Relaxed crystal structures

CrVTe4 (P21/c), relaxed in r2SCAN+rVV10:
{"group": "P2_1/c", "cell": {"a": 6.673, "b": 6.693, "c": 6.698, "beta": 91.81}, "sites": [["Cr", "2a", 0, 0, 0], ["V", "2d", 0.5, 0, 0.5], ["Te", "4e", 0.374, 0.377, 0.3777], ["Te", "4e", 0.129, 0.6321, 0.8653]]}

CrVTe4 (P2/m), relaxed in r2SCAN+rVV10:
{"group": "P2/m", "cell": {"a": 6.718, "b": 3.725, "c": 6.227, "beta": 90.48}, "sites": [["Cr", "1a", 0, 0, 0], ["V", "1e", 0.5, 0.5, 0], ["Te", "2m", 0.3305, 0, 0.2569], ["Te", "2n", 0.8315, 0.5, 0.253]]}

CrVTe4 (Pnma), relaxed in r2SCAN+rVV10:
{"group": "Pnma", "cell": {"a": 22.57, "b": 4.102, "c": 6.778}, "sites": [["Cr", "4c", 0.0661, 0.25, 0.6128], ["V", "4c", 0.3138, 0.25, 0.5979], ["Te", "4c", 0.3625, 0.25, 0.9743], ["Te", "4c", 0.1188, 0.25, 0.9707], ["Te", "4c", 0.2605, 0.25, 0.2278], ["Te", "4c", 0.0075, 0.25, 0.2646]]}

CrVTe4 (Pnma), relaxed in r2SCAN+rVV10:
{"group": "Pnma", "cell": {"a": 45.385, "b": 4.085, "c": 6.75}, "sites": [["Cr", "4c", 0.0347, 0.25, 0.5934], ["Cr", "4c", 0.0959, 0.75, 0.0627], ["V", "4c", 0.1571, 0.25, 0.5626], ["V", "4c", 0.2189, 0.75, 0.0589], ["Te", "4c", 0.0002, 0.25, 0.2703], ["Te", "4c", 0.0605, 0.25, 0.9552], ["Te", "4c", 0.0701, 0.75, 0.4432], ["Te", "4c", 0.1206, 0.75, 0.6918], ["Te", "4c", 0.1318, 0.25, 0.1922], ["Te", "4c", 0.183, 0.25, 0.9282], ["Te", "4c", 0.1935, 0.75, 0.4303], ["Te", "4c", 0.2444, 0.75, 0.685]]}

CrVTe4 (P2/m), relaxed in r2SCAN+rVV10:
{"group": "P2/m", "cell": {"a": 5.633, "b": 4.062, "c": 6.697, "beta": 87.57}, "sites": [["Cr", "1a", 0, 0, 0], ["V", "1h", 0.5, 0.5, 0.5], ["Te", "2m", 0.2101, 0, 0.3686], ["Te", "2n", 0.2802, 0.5, 0.863]]}

CrVTe4 (P21/c), relaxed in r2SCAN+rVV10:
{"group": "P2_1/c", "cell": {"a": 6.929, "b": 6.672, "c": 6.935, "beta": 108.22}, "sites": [["Cr", "2a", 0, 0, 0], ["V", "2d", 0.5, 0, 0.5], ["Te", "4e", 0.892, 0.3599, 0.1127], ["Te", "4e", 0.3933, 0.3702, 0.6034]]}

CrVTe4 (P21/c), relaxed in r2SCAN+rVV10:
{"group": "P2_1/c", "cell": {"a": 33.19, "b": 6.689, "c": 6.853, "beta": 89.87}, "sites": [["Cr", "2a", 0, 0, 0], ["Cr", "4e", 0.0986, 0.0006, 0.3287], ["Cr", "4e", 0.1963, -0.0046, 0.6579], ["V", "4e", 0.2971, -0.0059, -0.0025], ["V", "4e", 0.3981, 0.0003, 0.5004], ["V", "2b", 0.5, 0, 0], ["Te", "4e", 0.0225, 0.6405, 0.8507], ["Te", "4e", 0.1207, 0.6407, 0.1797], ["Te", "4e", 0.0761, 0.3589, 0.4783], ["Te", "4e", 0.2198, 0.6409, 0.5097], ["Te", "4e", 0.1751, 0.3581, 0.8054], ["Te", "4e", 0.3207, 0.6174, 0.8769], ["Te", "4e", 0.2747, 0.37, 0.1299], ["Te", "4e", 0.4229, 0.6202, 0.6223], ["Te", "4e", 0.3743, 0.3824, 0.3813], ["Te", "4e", 0.4756, 0.3811, 0.1209]]}

CrVTe4 (Pnma), relaxed in r2SCAN+rVV10:
{"group": "Pnma", "cell": {"a": 27.136, "b": 4.076, "c": 5.623}, "sites": [["Cr", "4c", 0.0651, 0.25, 0.4757], ["V", "4c", 0.3131, 0.25, 0.4988], ["Te", "4c", 0.4027, 0.25, 0.6955], ["Te", "4c", 0.156, 0.25, 0.6996], ["Te", "4c", 0.2198, 0.25, 0.2981], ["Te", "4c", 0.9731, 0.25, 0.2533]]}

CrVSbTe3 (Pnma), relaxed in r2SCAN+rVV10:
{"group": "Pnma", "cell": {"a": 27.052, "b": 4.087, "c": 5.617}, "sites": [["Cr", "4c", 0.0637, 0.25, 0.4036], ["V", "4c", 0.3125, 0.25, 0.3847], ["Sb", "4c", 0.4046, 0.25, 0.6158], ["Te", "4c", 0.1556, 0.25, 0.5954], ["Te", "4c", 0.2198, 0.25, 0.1755], ["Te", "4c", 0.9653, 0.25, 0.2944]]}

CrVTe4 (Pmn21), relaxed in r2SCAN+rVV10:
{"group": "Pmn2_1", "cell": {"a": 4.07, "b": 13.37, "c": 5.638}, "sites": [["Cr", "2a", 0, 0.1227, 0], ["V", "2a", 0, 0.627, 0.0306], ["Te", "2a", 0, 0.3082, 0.2311], ["Te", "2a", 0, 0.945, 0.7744], ["Te", "2a", 0, 0.8077, 0.23], ["Te", "2a", 0, 0.439, 0.8282]]}

CrVTe4 (P21/m), relaxed in r2SCAN+rVV10:
{"group": "P2_1/m", "cell": {"a": 13.796, "b": 4.08, "c": 5.689, "beta": 85.38}, "sites": [["Cr", "2e", 0.13, 0.25, 0.4378], ["V", "2e", 0.6326, 0.25, 0.0874], ["Te", "2e", 0.9455, 0.25, 0.2751], ["Te", "2e", 0.3097, 0.25, 0.6294], ["Te", "2e", 0.4307, 0.25, 0.1957], ["Te", "2e", 0.8083, 0.25, 0.8509]]}

CrVSbTe3 (Pmn21), relaxed in r2SCAN+rVV10:
{"group": "Pmn2_1", "cell": {"a": 4.126, "b": 13.444, "c": 5.546}, "sites": [["Cr", "2a", 0, 0.123, 0], ["V", "2a", 0, 0.626, -0.0002], ["Te", "2a", 0, 0.3095, 0.2039], ["Te", "2a", 0, 0.938, 0.8032], ["Sb", "2a", 0, 0.8104, 0.2097], ["Te", "2a", 0, 0.4384, 0.795]]}

CrVTe4 (P2/m), relaxed in r2SCAN+rVV10:
{"group": "P2/m", "cell": {"a": 20.639, "b": 4.062, "c": 5.629, "beta": 91.62}, "sites": [["Cr", "1a", 0, 0, 0], ["Cr", "2n", 0.1742, 0.5, 0.9419], ["V", "2m", 0.3352, 0, 0.4749], ["V", "1e", 0.5, 0.5, 0], ["Te", "2m", 0.1259, 0, 0.2158], ["Te", "2n", 0.0541, 0.5, 0.7467], ["Te", "2n", 0.294, 0.5, 0.1714], ["Te", "2m", 0.2149, 0, 0.6577], ["Te", "2m", 0.4572, 0, 0.2887], ["Te", "2n", 0.3777, 0.5, 0.7769]]}

CrVTe4 (Pnma), relaxed in optB88-vdW:
{"group": "Pnma", "cell": {"a": 27.032, "b": 3.878, "c": 5.845}, "sites": [["Cr", "4c", 0.0645, 0.25, 0.4759], ["V", "4c", 0.3136, 0.25, 0.4794], ["Te", "4c", 0.4001, 0.25, 0.6999], ["Te", "4c", 0.1529, 0.25, 0.6938], ["Te", "4c", 0.224, 0.25, 0.2625], ["Te", "4c", 0.9741, 0.25, 0.254]]}

CrVTe4 (P21/c), relaxed in r2SCAN+rVV10:
{"group": "P2_1/c", "cell": {"a": 7.82, "b": 5.628, "c": 7.831, "beta": 117.47}, "sites": [["Cr", "2a", 0, 0, 0], ["V", "2d", 0.5, 0, 0.5], ["Te", "4e", 0.1815, 0.2125, 0.816], ["Te", "4e", 0.3168, 0.718, 0.1818]]}
